Relaxed structures: P63/mmc SrAgP(10-10) on F-43m GaAs(111)B

3 cells of SrAgP(10-10) on 8 of GaAs(111)B, with [0001] along [10-1]; the film is strained by +5.0% and −3.2% in the plane and −0.5% along its normal. The learned potential PET-MAD placed the film on the substrate, for up to three pairs of terminations. DFT then relaxed up to 6 Å on each side of the interface, with the rest of the substrate held and the rest of the film rigid, and the same atoms of each slab alone.

The interface (36 Ag, 56 As, 56 Ga, 36 P and 36 Sr atoms), relaxed in r2SCAN+rVV10:
220
Lattice="7.9899 0 0 0 13.8389 0 0 0 60.48" pbc="T T F"
Ga 3.992 2.481 7.495
Ga 2.153 5.671 7.491
Ga 5.836 5.673 7.495
Ga 7.987 9.4 7.495
Ga 1.841 12.592 7.495
Ga 6.148 12.59 7.491
As 7.987 0.291 7.579
As 1.741 3.31 7.576
As 6.244 3.308 7.577
As 0 6.915 7.639
As 3.992 7.21 7.579
As 2.249 10.227 7.577
As 5.736 10.229 7.576
As 3.995 13.834 7.639
Ga 0.002 0.004 10.06
Ga 3.998 -0.001 10.134
Ga 1.993 3.455 10.057
Ga 5.999 3.454 10.06
Ga 0.003 6.918 10.134
Ga 3.997 6.924 10.06
Ga 2.004 10.374 10.06
Ga 5.988 10.374 10.057
As 1.993 1.155 10.924
As 6.001 1.155 10.925
As 0.002 4.604 10.924
As 3.996 4.611 10.914
As 2.006 8.074 10.925
As 5.988 8.075 10.924
As 0.001 11.53 10.914
As 3.997 11.524 10.924
Ga 1.998 1.153 13.361
Ga 5.992 1.153 13.361
Ga 0 4.613 13.361
Ga 3.995 4.613 13.361
Ga 1.998 8.073 13.361
Ga 5.992 8.073 13.361
Ga 0 11.532 13.361
Ga 3.995 11.532 13.361
As 0 2.307 14.177
As 3.995 2.307 14.177
As 1.998 5.766 14.177
As 5.992 5.766 14.177
As 0 9.226 14.177
As 3.995 9.226 14.177
As 1.998 12.686 14.177
As 5.992 12.686 14.177
Ga 0 2.307 16.623
Ga 3.995 2.307 16.623
Ga 1.998 5.766 16.623
Ga 5.992 5.766 16.623
Ga 0 9.226 16.623
Ga 3.995 9.226 16.623
Ga 1.998 12.686 16.623
Ga 5.992 12.686 16.623
As 0 0 17.438
As 3.995 0 17.438
As 1.998 3.46 17.438
As 5.992 3.46 17.438
As 0 6.919 17.438
As 3.995 6.919 17.438
As 1.998 10.379 17.438
As 5.992 10.379 17.438
Ga 0 0 19.885
Ga 3.995 0 19.885
Ga 1.998 3.46 19.885
Ga 5.992 3.46 19.885
Ga 0 6.919 19.885
Ga 3.995 6.919 19.885
Ga 1.998 10.379 19.885
Ga 5.992 10.379 19.885
As 1.998 1.153 20.7
As 5.992 1.153 20.7
As 0 4.613 20.7
As 3.995 4.613 20.7
As 1.998 8.073 20.7
As 5.992 8.073 20.7
As 0 11.532 20.7
As 3.995 11.532 20.7
Ga 1.998 1.153 23.147
Ga 5.992 1.153 23.147
Ga 0 4.613 23.147
Ga 3.995 4.613 23.147
Ga 1.998 8.073 23.147
Ga 5.992 8.073 23.147
Ga 0 11.532 23.147
Ga 3.995 11.532 23.147
As 1.991 5.76 23.929
As 5.988 5.776 23.899
As 0.02 9.233 23.859
As 5.994 12.69 23.948
As 0.008 2.306 24.014
As 3.992 2.305 23.999
As 3.978 9.221 23.968
As 1.997 12.684 24.042
Ga 6.033 5.77 26.347
Ga 0.179 9.265 26.263
Ga 2.048 5.605 26.372
Ga 3.827 9.25 26.437
Ga 6.002 12.829 26.416
Ga 0.102 2.255 26.541
Ga 3.942 2.269 26.512
Ga 1.994 12.621 26.574
As 6.019 10.358 26.838
As 0.095 6.965 27.027
As 6.021 3.454 27.094
As 3.988 6.893 27.176
As 3.997 13.824 27.428
As 2.035 3.451 27.505
As 1.95 10.353 27.54
As 0.004 13.821 27.47
Ga 6.415 9.91 29.107
Ag 6.963 7.305 29.195
Ag 5.936 13.78 29.31
Ga 3.323 5.893 29.379
Ag 5.817 4.216 29.486
P 5.951 2.038 30.728
P 5.971 11.425 30.698
P 5.559 6.37 30.801
Sr 0.037 4.315 31.707
Sr 0.017 13.614 31.7
Sr 3.975 8.949 31.761
Sr 3.947 13.632 31.772
Sr 0.014 8.944 31.917
Sr 3.882 4.124 32.002
P 1.924 1.979 33.105
P 1.898 6.644 33.109
P 1.984 11.224 33.052
Ag 6.033 1.996 33.198
Ag 5.954 6.593 33.199
Ag 5.981 11.246 33.156
P 5.933 8.924 34.327
Ag 1.95 13.511 34.34
P 5.963 13.53 34.332
Ag 1.879 4.321 34.378
P 6.001 4.292 34.369
Ag 2.011 8.934 34.367
Sr 3.962 2.001 35.624
Sr 7.958 1.998 35.624
Sr 3.962 6.614 35.624
Sr 7.958 6.611 35.624
Sr 3.962 11.227 35.624
Sr 7.958 11.224 35.624
P 1.966 4.306 36.914
Ag 5.96 4.306 36.877
P 1.966 8.919 36.914
Ag 5.96 8.919 36.877
P 1.966 13.532 36.914
Ag 5.96 13.532 36.877
P 5.958 2 38.121
P 5.958 6.613 38.121
P 5.958 11.226 38.121
Ag 1.965 2 38.158
Ag 1.965 6.613 38.158
Ag 1.965 11.226 38.158
Sr 3.962 4.307 39.41
Sr 7.958 4.305 39.411
Sr 3.962 8.92 39.41
Sr 7.958 8.918 39.411
Sr 3.962 13.533 39.41
Sr 7.958 13.531 39.411
P 1.966 1.999 40.701
Ag 5.96 2 40.663
P 1.966 6.612 40.701
Ag 5.96 6.613 40.663
P 1.966 11.225 40.701
Ag 5.96 11.226 40.663
Ag 1.965 4.306 41.944
P 5.958 4.307 41.907
Ag 1.965 8.919 41.944
P 5.958 8.92 41.907
Ag 1.965 13.532 41.944
P 5.958 13.533 41.907
Sr 3.962 2.001 43.196
Sr 7.958 1.998 43.197
Sr 3.962 6.614 43.196
Sr 7.958 6.611 43.197
Sr 3.962 11.227 43.196
Sr 7.958 11.224 43.197
Ag 5.96 4.306 44.449
Ag 5.96 8.919 44.449
Ag 5.96 13.532 44.449
P 1.966 4.306 44.487
P 1.966 8.919 44.487
P 1.966 13.532 44.487
Ag 1.965 2 45.731
P 5.958 2 45.694
Ag 1.965 6.613 45.731
P 5.958 6.613 45.694
Ag 1.965 11.226 45.731
P 5.958 11.226 45.694
Sr 3.962 4.307 46.983
Sr 7.958 4.305 46.983
Sr 3.962 8.92 46.983
Sr 7.958 8.918 46.983
Sr 3.962 13.533 46.983
Sr 7.958 13.531 46.983
Ag 5.964 2.001 48.211
Ag 5.964 6.614 48.211
Ag 5.964 11.227 48.211
P 1.965 2.002 48.269
P 1.965 6.615 48.269
P 1.965 11.228 48.269
Ag 1.96 4.308 49.534
P 5.962 4.308 49.536
Ag 1.96 8.92 49.534
P 5.962 8.921 49.536
Ag 1.96 13.533 49.534
P 5.962 13.534 49.536
Sr 3.969 2.007 50.672
Sr 7.952 1.997 50.676
Sr 3.969 6.62 50.672
Sr 7.952 6.61 50.676
Sr 3.969 11.232 50.672
Sr 7.952 11.223 50.676
P 1.972 4.315 52.076
P 1.972 8.928 52.076
P 1.972 13.541 52.076
Ag 1.968 2.009 52.981
Ag 1.968 6.622 52.981
Ag 1.968 11.235 52.981

The strained slab of P63/mmc SrAgP(10-10) alone (36 Ag, 36 P and 36 Sr atoms), relaxed in r2SCAN+rVV10:
108
Lattice="7.9899 0 0 0 13.8389 0 0 0 38.4" pbc="T T F"
Ag 5.97 4.32 7.523
Ag 5.973 8.933 7.523
Ag 5.968 13.546 7.521
P 5.967 2.011 8.423
P 5.988 6.623 8.426
P 5.977 11.237 8.425
Sr 3.967 4.284 9.831
Sr 7.975 4.316 9.833
Sr 3.966 8.915 9.832
Sr 7.974 8.913 9.834
Sr 3.968 13.527 9.834
Sr 7.976 13.529 9.829
P 1.973 1.998 10.968
Ag 5.979 1.997 10.964
P 1.979 6.61 10.968
Ag 5.961 6.609 10.966
P 1.977 11.224 10.969
Ag 5.973 11.224 10.964
P 5.971 4.306 12.236
P 5.97 8.919 12.236
P 5.974 13.532 12.236
Ag 1.977 4.301 12.295
Ag 1.979 8.913 12.294
Ag 1.977 13.527 12.293
Sr 3.973 1.998 13.522
Sr 7.969 1.995 13.522
Sr 3.973 6.611 13.522
Sr 7.969 6.608 13.522
Sr 3.973 11.224 13.522
Sr 7.969 11.221 13.522
P 1.977 4.303 14.812
Ag 5.971 4.303 14.775
P 1.977 8.916 14.812
Ag 5.971 8.916 14.775
P 1.977 13.529 14.812
Ag 5.971 13.529 14.775
P 5.969 1.997 16.019
P 5.969 6.61 16.019
P 5.969 11.223 16.019
Ag 1.976 1.997 16.056
Ag 1.976 6.61 16.056
Ag 1.976 11.223 16.056
Sr 3.973 4.304 17.308
Sr 7.969 4.302 17.309
Sr 3.973 8.918 17.308
Sr 7.969 8.915 17.309
Sr 3.973 13.53 17.308
Sr 7.969 13.528 17.309
P 1.977 1.996 18.599
Ag 5.971 1.997 18.561
P 1.977 6.609 18.599
Ag 5.971 6.61 18.561
P 1.977 11.222 18.599
Ag 5.971 11.223 18.561
Ag 1.976 4.304 19.842
P 5.969 4.304 19.805
Ag 1.976 8.917 19.842
P 5.969 8.917 19.805
Ag 1.976 13.53 19.842
P 5.969 13.53 19.805
Sr 3.973 1.998 21.094
Sr 7.969 1.995 21.095
Sr 3.973 6.611 21.094
Sr 7.969 6.608 21.095
Sr 3.973 11.224 21.094
Sr 7.969 11.221 21.095
Ag 5.971 4.303 22.347
Ag 5.971 8.916 22.347
Ag 5.971 13.529 22.347
P 1.977 4.303 22.385
P 1.977 8.916 22.385
P 1.977 13.529 22.385
Ag 1.976 1.997 23.628
P 5.969 1.997 23.591
Ag 1.976 6.61 23.628
P 5.969 6.61 23.591
Ag 1.976 11.223 23.628
P 5.969 11.223 23.591
Sr 3.973 4.304 24.881
Sr 7.969 4.302 24.881
Sr 3.973 8.918 24.881
Sr 7.969 8.915 24.881
Sr 3.973 13.53 24.881
Sr 7.969 13.528 24.881
Ag 5.975 1.998 26.109
Ag 5.975 6.611 26.109
Ag 5.975 11.224 26.109
P 1.975 1.999 26.167
P 1.975 6.612 26.167
P 1.975 11.226 26.167
Ag 1.97 4.305 27.432
P 5.973 4.305 27.434
Ag 1.97 8.918 27.432
P 5.973 8.918 27.434
Ag 1.97 13.531 27.432
P 5.973 13.531 27.434
Sr 3.98 2.004 28.569
Sr 7.963 1.995 28.574
Sr 3.98 6.617 28.569
Sr 7.963 6.607 28.574
Sr 3.98 11.23 28.569
Sr 7.963 11.22 28.574
P 1.983 4.312 29.974
P 1.983 8.925 29.974
P 1.983 13.538 29.974
Ag 1.978 2.006 30.879
Ag 1.978 6.619 30.879
Ag 1.978 11.232 30.879

The interface (36 Ag, 56 As, 56 Ga, 36 P and 36 Sr atoms), relaxed in r2SCAN+rVV10:
220
Lattice="7.9899 0 0 0 13.8389 0 0 0 60.48" pbc="T T F"
As 5.987 5.761 6.745
As 1.992 12.681 6.745
Ga 5.987 3.704 8.303
Ga 4.208 6.794 8.312
Ga 7.767 6.79 8.313
Ga 1.992 10.624 8.303
Ga 0.213 13.713 8.312
Ga 3.772 13.71 8.313
As 5.984 1.148 8.832
As 1.989 8.068 8.832
Ga 1.994 3.463 9.187
Ga 5.989 10.382 9.187
As 1.994 1.129 9.451
As 4.017 4.624 9.455
As 7.96 4.619 9.452
As 5.988 8.049 9.451
As 0.022 11.543 9.455
As 3.965 11.538 9.452
Ga 5.992 1.155 11.549
Ga 1.997 8.075 11.549
Ga 1.997 1.166 11.873
Ga 0.011 4.606 11.873
Ga 3.985 4.607 11.876
Ga 5.992 8.085 11.873
Ga 4.006 11.526 11.873
Ga 7.98 11.526 11.876
As 0 2.307 12.607
As 3.995 2.307 12.607
As 1.998 5.766 12.607
As 5.992 5.766 12.607
As 0 9.226 12.607
As 3.995 9.226 12.607
As 1.998 12.686 12.607
As 5.992 12.686 12.607
Ga 0 2.307 15.054
Ga 3.995 2.307 15.054
Ga 1.998 5.766 15.054
Ga 5.992 5.766 15.054
Ga 0 9.226 15.054
Ga 3.995 9.226 15.054
Ga 1.998 12.686 15.054
Ga 5.992 12.686 15.054
As 0 0 15.869
As 3.995 0 15.869
As 1.998 3.46 15.869
As 5.992 3.46 15.869
As 0 6.919 15.869
As 3.995 6.919 15.869
As 1.998 10.379 15.869
As 5.992 10.379 15.869
Ga 0 0 18.315
Ga 3.995 0 18.315
Ga 1.998 3.46 18.315
Ga 5.992 3.46 18.315
Ga 0 6.919 18.315
Ga 3.995 6.919 18.315
Ga 1.998 10.379 18.315
Ga 5.992 10.379 18.315
As 1.998 1.153 19.131
As 5.992 1.153 19.131
As 0 4.613 19.131
As 3.995 4.613 19.131
As 1.998 8.073 19.131
As 5.992 8.073 19.131
As 0 11.532 19.131
As 3.995 11.532 19.131
Ga 1.998 1.153 21.577
Ga 5.992 1.153 21.577
Ga 0 4.613 21.577
Ga 3.995 4.613 21.577
Ga 1.998 8.073 21.577
Ga 5.992 8.073 21.577
Ga 0 11.532 21.577
Ga 3.995 11.532 21.577
As 0 2.307 22.393
As 3.995 2.307 22.393
As 1.998 5.766 22.393
As 5.992 5.766 22.393
As 0 9.226 22.393
As 3.995 9.226 22.393
As 1.998 12.686 22.393
As 5.992 12.686 22.393
Ga 0 9.131 24.836
Ga 3.995 9.149 24.832
Ga 1.97 12.701 24.802
Ga 6.021 12.701 24.801
Ga 0.001 2.405 24.864
Ga 3.995 2.399 24.866
Ga 1.964 5.761 24.88
Ga 6.026 5.762 24.881
As 3.996 13.835 25.487
As 0.001 0.049 25.551
As 2.007 10.383 25.552
As 5.983 10.383 25.553
As 3.995 6.871 25.685
As 1.995 3.486 25.817
As 5.997 3.486 25.816
As 0.001 6.899 25.835
Ga 3.996 0.437 27.809
Ga 0.002 0.183 27.936
Ga 1.731 10.09 27.909
Ga 6.263 10.089 27.909
Ga 3.996 6.845 28.14
Ga 2.029 3.452 28.369
Ga 5.964 3.454 28.367
Ga 0.002 6.941 28.448
As 0.002 11.603 28.791
As 2.078 1.051 29.06
As 5.915 1.053 29.058
As 2.183 8.157 29.18
As 5.811 8.156 29.179
As 3.997 4.68 29.346
Ag 0.001 4.681 29.823
Ag 0.002 9.108 30.542
Ag 7.986 0.308 30.643
P 0 11.607 31.211
P 0.006 2.648 31.495
P 0.002 6.735 31.541
Sr 2.101 4.661 32.497
Sr 5.898 4.658 32.502
Sr 2.119 0.159 32.645
Sr 2.102 9.101 32.624
Sr 5.891 9.098 32.622
Sr 5.876 0.149 32.656
P 3.996 11.565 33.829
P 3.999 2.339 33.881
Ag 0.004 2.418 33.938
P 3.997 6.955 33.892
Ag 0.007 11.549 33.907
Ag 0.004 6.866 33.981
P 0.005 0.04 35.035
P 0.003 9.239 35.043
Ag 3.997 4.644 35.126
Ag 3.995 0.014 35.168
P 0.003 4.64 35.178
Ag 3.998 9.28 35.156
Sr 2.001 2.336 36.39
Sr 5.995 2.339 36.389
Sr 2.001 6.949 36.39
Sr 5.995 6.952 36.389
Sr 2.001 11.562 36.39
Sr 5.995 11.565 36.389
Ag 0.003 0.031 37.642
Ag 0.003 4.644 37.642
Ag 0.003 9.257 37.642
P 3.999 0.031 37.679
P 3.999 4.644 37.679
P 3.999 9.257 37.679
P 0.001 2.338 38.886
Ag 3.998 2.338 38.923
P 0.001 6.951 38.886
Ag 3.998 6.951 38.923
P 0.001 11.564 38.886
Ag 3.998 11.564 38.923
Sr 2.001 0.03 40.176
Sr 5.995 0.033 40.175
Sr 2.001 4.643 40.176
Sr 5.995 4.645 40.175
Sr 2.001 9.256 40.176
Sr 5.995 9.258 40.175
Ag 0.003 2.338 41.428
Ag 0.003 6.951 41.428
Ag 0.003 11.564 41.428
P 3.999 2.337 41.466
P 3.999 6.95 41.466
P 3.999 11.563 41.466
P 0.001 0.032 42.673
Ag 3.998 0.032 42.709
P 0.001 4.645 42.673
Ag 3.998 4.644 42.709
P 0.001 9.258 42.673
Ag 3.998 9.258 42.709
Sr 2.001 2.336 43.962
Sr 5.995 2.339 43.962
Sr 2.001 6.949 43.962
Sr 5.995 6.952 43.962
Sr 2.001 11.562 43.962
Sr 5.995 11.565 43.962
Ag 0.003 0.031 45.215
Ag 0.003 4.644 45.215
Ag 0.003 9.257 45.215
P 3.999 0.031 45.252
P 3.999 4.644 45.252
P 3.999 9.257 45.252
P 0.001 2.338 46.459
Ag 3.998 2.338 46.496
P 0.001 6.951 46.459
Ag 3.998 6.951 46.496
P 0.001 11.564 46.459
Ag 3.998 11.564 46.496
Sr 2.001 0.03 47.748
Sr 5.995 0.033 47.748
Sr 2.001 4.643 47.748
Sr 5.995 4.645 47.748
Sr 2.001 9.256 47.748
Sr 5.995 9.258 47.748
Ag 0.007 2.339 48.976
P 3.997 2.341 49.035
Ag 0.007 6.952 48.976
P 3.997 6.953 49.035
Ag 0.007 11.565 48.976
P 3.997 11.566 49.035
P 0.005 0.033 50.302
Ag 3.992 0.033 50.299
P 0.005 4.646 50.302
Ag 3.992 4.646 50.299
P 0.005 9.259 50.302
Ag 3.992 9.259 50.299
Sr 1.995 2.336 51.442
Sr 6.002 2.345 51.437
Sr 1.995 6.949 51.442
Sr 6.002 6.958 51.437
Sr 1.995 11.561 51.442
Sr 6.002 11.57 51.437
P 4.005 0.04 52.841
P 4.005 4.653 52.841
P 4.005 9.266 52.841
Ag 4 2.347 53.747
Ag 4 6.96 53.747
Ag 4 11.573 53.747
